Relaxed structures from a DFT study of these cases:
- MoOCl4 adsorbed on a full inhibitor layer of ethanol (bound by EtOH + OH* → C2H5O* + H2O; 5.4 per nm²) on amorphous Al2O3 with 7.2 OH per nm²
- the reaction [C2H5O]* + MoOCl4 → Cl* + [C2H5O]MoOCl3 at a full inhibitor layer of ethanol (bound by EtOH + OH* → C2H5O* + H2O; 5.4 per nm²) on amorphous Al2O3 with 7.2 OH per nm²
- the reaction O-H* + MoOCl4 → O-MoOCl3* + HCl at a full inhibitor layer of ethanol (bound by EtOH + OH* → C2H5O* + H2O; 5.4 per nm²) on amorphous Al2O3 with 7.2 OH per nm²
- MoOCl4 adsorbed on a full inhibitor layer of ethanol (bound by EtOH + OH* → C2H5O* + H2O; 5.4 per nm²), less one molecule per cell, on amorphous Al2O3 with 7.2 OH per nm²
- the reaction [C2H5O]* + MoOCl4 → Cl* + [C2H5O]MoOCl3 at a full inhibitor layer of ethanol (bound by EtOH + OH* → C2H5O* + H2O; 5.4 per nm²), less one molecule per cell, on amorphous Al2O3 with 7.2 OH per nm²
- the reaction O-H* + MoOCl4 → O-MoOCl3* + HCl at a full inhibitor layer of ethanol (bound by EtOH + OH* → C2H5O* + H2O; 5.4 per nm²), less one molecule per cell, on amorphous Al2O3 with 7.2 OH per nm²

They can include metastable forms and reference structures, such as a clean host or a free molecule. Learned potentials proposed many of the starting structures, and made any amorphous part.

A slab (Al36C8ClH29O60), relaxed in r2SCAN+rVV10 with the first 52 atoms held:
134
Lattice="10.3634 0 0 -0.0736 10.699 0 0 0 27.5" pbc="T T F"
H 0.559 4.656 6
H 9.607 0.713 6.199
H 5.632 10.403 6.731
O 0.467 5.129 6.829
O 9.748 10.666 6.761
H 9.216 6.821 7.071
O 5.081 10.394 7.52
H 5.85 3.325 7.611
H 1.074 0.032 7.696
O 8.667 6.339 7.703
O 9.895 2.857 7.856
O 7.309 9.059 7.923
O 7.394 1.112 8.008
O 5.21 2.731 8.013
O 2.407 3.369 8.13
Al 9.449 4.684 8.081
Al 1.776 5.05 8.104
O 2.843 6.349 8.106
Al 8.641 10.293 8.097
O 1.708 0.529 8.281
Al 1.059 2.227 8.485
Al 5.694 1.061 8.626
O 7.882 4.029 8.639
O 9.609 8.793 8.656
Al 8.473 2.212 8.85
Al 5.698 9.097 8.78
Al 8.071 7.672 8.858
O 3.776 9.044 9.201
Al 3.864 3.176 9.336
O 0.419 4.942 9.326
O 9.387 0.712 9.424
Al 3.141 7.388 9.432
O 4.031 1.361 9.509
O 6.329 7.542 9.528
Al 2.936 10.63 9.5
O 5.972 10.427 9.972
Al 6.879 4.149 10.114
O 0.801 2.328 10.245
O 5.134 4.168 10.174
Al 10.305 8.272 10.16
O 1.593 7.613 10.329
O 9.011 7.104 10.36
O 7.605 2.534 10.503
O 2.728 4.054 10.619
Al 0.226 0.58 10.739
O 4.096 6.629 10.674
Al 0.954 4.024 10.781
O 1.936 10.629 10.955
O 7.274 5.504 11.122
Al 5.875 6.843 11.183
O 9.971 9.604 11.252
Al 4.009 4.947 11.604
Al 8.882 5.932 11.702
Al 5.978 10.139 11.708
O 10.047 4.561 11.941
Al 8.121 1.883 12.042
O 9.8 1.362 12.149
Al 1.971 7.279 12.093
O 6.352 8.406 12.163
O 7.246 0.435 12.639
O 2.437 5.629 12.561
O 5.213 5.974 12.631
O 4.43 10.544 12.557
Al 2.529 10.378 12.663
O 4.522 3.574 12.763
O 0.276 7.515 12.752
Al 10.051 9.2 12.928
O 2.768 8.515 13.069
O 2.29 1.475 13.232
O 7.595 3.084 13.169
O 8.676 6.058 13.477
O 0.91 10.261 13.486
Al 0.439 1.289 13.657
Al 3.497 2.563 13.719
Al 6.014 3.256 13.859
Al 9.603 4.392 13.858
Al 6.954 8.324 13.867
O 8.594 9.017 13.907
Al 4.978 0.094 14.266
O 0.077 2.903 14.286
Al 2.245 5.335 14.287
Al 5.11 6.04 14.347
Al 7.888 0.103 14.443
O 4.955 1.834 14.461
Al 9.982 6.954 14.46
O 0.572 5.474 14.603
O 6.305 9.821 14.658
O 9.454 0.766 14.762
O 2.822 3.756 14.873
O 3.447 6.527 14.869
O 6.436 7.039 14.892
Al 2.76 8.267 14.942
O 5.929 4.604 14.974
O 3.47 10.058 15.007
O 0.908 8.081 15.187
O 8.574 4.165 15.37
O 7.376 1.52 15.644
Al 9.117 2.421 15.577
Al 7.453 5.541 15.659
O 8.861 6.84 15.882
H 3.433 10.026 15.994
H 0.774 8.38 16.094
H 2.249 2.222 16.157
C 2.417 3.302 16.218
H 1.449 3.751 16.432
O 2.999 8.507 16.703
H 4.795 0.915 16.774
H 9.146 6.875 16.798
C 6.854 1.569 16.997
H 4.437 3.207 16.962
O 9.821 2.247 17.148
H 5.876 10.287 17.101
H 6.556 2.607 17.183
C 3.482 3.664 17.216
H 1.549 6.246 17.237
C 5.707 0.632 17.306
H 3.637 4.742 17.261
H 3.981 6.887 17.521
H 7.686 1.345 17.672
Cl 6.846 5.594 17.76
C 3.175 7.593 17.76
H 10.272 4.128 17.898
C 1.898 6.835 18.091
C 9.783 3.182 18.194
H 3.177 3.322 18.208
H 5.481 0.714 18.371
H 8.748 3.46 18.444
H 1.103 7.531 18.38
H 3.502 8.15 18.645
H 2.057 6.148 18.925
H 1.14 2.351 19.2
C 0.105 2.621 19.424
H 9.956 1.718 19.763
H 0.101 3.348 20.24
